Relaxed crystal structures

LiHg2 (P6222), relaxed in r2SCAN:
{"group": "P6_222", "cell": {"a": 5.203, "c": 8.032}, "sites": [["Li", "3c", 0.5, 0, 0], ["Hg", "6i", 0.1692, 0.3384, 0]]}

LiCd2 (P6222), relaxed in r2SCAN:
{"group": "P6_222", "cell": {"a": 5.142, "c": 7.727}, "sites": [["Li", "3c", 0.5, 0, 0], ["Cd", "6i", 0.1689, 0.3378, 0]]}

Li2Cd (P6222), relaxed in r2SCAN:
{"group": "P6_222", "cell": {"a": 5.08, "c": 7.315}, "sites": [["Cd", "3c", 0.5, 0, 0], ["Li", "6i", 0.169, 0.338, 0]]}

Mg2Au (P6222), relaxed in r2SCAN:
{"group": "P6_222", "cell": {"a": 5.062, "c": 7.514}, "sites": [["Au", "3c", 0.5, 0, 0], ["Mg", "6i", 0.1723, 0.3446, 0]]}

ScCd2 (P6222), relaxed in r2SCAN:
{"group": "P6_222", "cell": {"a": 5.209, "c": 8.428}, "sites": [["Sc", "3c", 0.5, 0, 0], ["Cd", "6i", 0.1684, 0.3368, 0]]}

LiGa2 (P6222), relaxed in r2SCAN:
{"group": "P6_222", "cell": {"a": 4.718, "c": 7.538}, "sites": [["Li", "3c", 0.5, 0, 0], ["Ga", "6i", 0.1654, 0.3308, 0]]}

Mg2Hg (P6222), relaxed in r2SCAN:
{"group": "P6_222", "cell": {"a": 5.253, "c": 7.92}, "sites": [["Hg", "3c", 0.5, 0, 0], ["Mg", "6i", 0.169, 0.338, 0]]}

Li2Hg (P6222), relaxed in r2SCAN:
{"group": "P6_222", "cell": {"a": 4.986, "c": 7.261}, "sites": [["Hg", "3c", 0.5, 0, 0], ["Li", "6i", 0.17, 0.34, 0]]}

Mg2Pd (P6222), relaxed in r2SCAN:
{"group": "P6_222", "cell": {"a": 4.997, "c": 7.21}, "sites": [["Pd", "3c", 0.5, 0, 0], ["Mg", "6i", 0.1733, 0.3466, 0]]}

Mg2Pt (P6222), relaxed in r2SCAN:
{"group": "P6_222", "cell": {"a": 4.935, "c": 7.188}, "sites": [["Pt", "3c", 0.5, 0, 0], ["Mg", "6i", 0.1733, 0.3466, 0]]}
